Relaxed crystal structures

SnO (Cmce), relaxed in r2SCAN+rVV10:
{"group": "Cmce", "cell": {"a": 4.509, "b": 5.162, "c": 12.143}, "sites": [["Sn", "8f", 0, 0.1799, 0.1142], ["O", "8f", 0, 0.221, 0.9392]]}

LaSnO (P4/nmm), relaxed in r2SCAN+rVV10:
{"group": "P4/nmm", "origin": 2, "cell": {"a": 4.067, "c": 8.385}, "sites": [["La", "2c", 0.25, 0.25, 0.1444], ["Sn", "2c", 0.25, 0.25, 0.5721], ["O", "2a", 0.75, 0.25, 0]]}

LaSnO (P4/nmm), relaxed in r2SCAN+rVV10:
{"group": "P4/nmm", "origin": 2, "cell": {"a": 4.234, "c": 8.082}, "sites": [["La", "2c", 0.25, 0.25, 0.1408], ["Sn", "2b", 0.75, 0.25, 0.5], ["O", "2a", 0.75, 0.25, 0]]}

TiSn4O10 (P-1), relaxed in r2SCAN+rVV10:
{"group": "P-1", "cell": {"a": 4.718, "b": 5.665, "c": 13.347, "alpha": 79.01, "beta": 89.95, "gamma": 89.94}, "sites": [["Ti", "2i", 0.0001, 0.3982, 0.8014], ["Sn", "1a", 0, 0, 0], ["Sn", "1e", 0.5, 0.5, 0], ["Sn", "2i", 0.0001, 0.7962, 0.6016], ["Sn", "2i", 0.4977, 0.3003, 0.6025], ["Sn", "2i", 0.4998, 0.1015, 0.1995], ["O", "2i", 0.1896, 0.3237, 0.9344], ["O", "2i", 0.1915, 0.5254, 0.3325], ["O", "2i", 0.1913, 0.7027, 0.7435], ["O", "2i", 0.1909, 0.9065, 0.1421], ["O", "2i", 0.1907, 0.1187, 0.54], ["O", "2i", 0.2934, 0.2161, 0.7413], ["O", "2i", 0.2935, 0.4178, 0.1385], ["O", "2i", 0.3067, 0.6177, 0.5387], ["O", "2i", 0.3124, 0.0233, 0.3396], ["O", "2i", 0.3117, 0.8221, 0.941]]}

TiSn4O10 (P-421m), relaxed in r2SCAN+rVV10:
{"group": "P-42_1m", "cell": {"a": 4.711, "c": 15.78}, "sites": [["Ti", "2c", 0, 0.5, 0.0462], ["Sn", "2c", 0, 0.5, 0.2449], ["Sn", "2c", 0, 0.5, 0.4489], ["Sn", "2c", 0, 0.5, 0.6526], ["Sn", "2c", 0, 0.5, 0.8561], ["O", "4e", 0.3007, 0.8007, 0.0435], ["O", "4e", 0.3058, 0.8058, 0.2455], ["O", "4e", 0.3059, 0.8059, 0.4492], ["O", "4e", 0.3059, 0.8059, 0.653], ["O", "4e", 0.3087, 0.8087, 0.858]]}

Sn3WO6 (C2/c), relaxed in r2SCAN+rVV10:
{"group": "C2/c", "cell": {"a": 8.096, "b": 9.23, "c": 17.364, "beta": 84.84}, "sites": [["W", "8f", 0.2676, -0.032, 0.1289], ["Sn", "8f", 0.7331, 0.9898, 0.0978], ["Sn", "8f", 0.9568, 0.2192, -0.0178], ["Sn", "4e", 0, 0.212, 0.25], ["Sn", "4e", 0, 0.7583, 0.25], ["O", "8f", 0.4809, -0.0241, 0.0786], ["O", "8f", 0.0445, 0.9075, 0.1613], ["O", "8f", 0.249, 0.1502, 0.1606], ["O", "8f", 0.2601, 0.7236, 0.0783], ["O", "8f", 0.3359, 0.8728, 0.2148], ["O", "8f", 0.179, -0.0148, 0.0263]]}
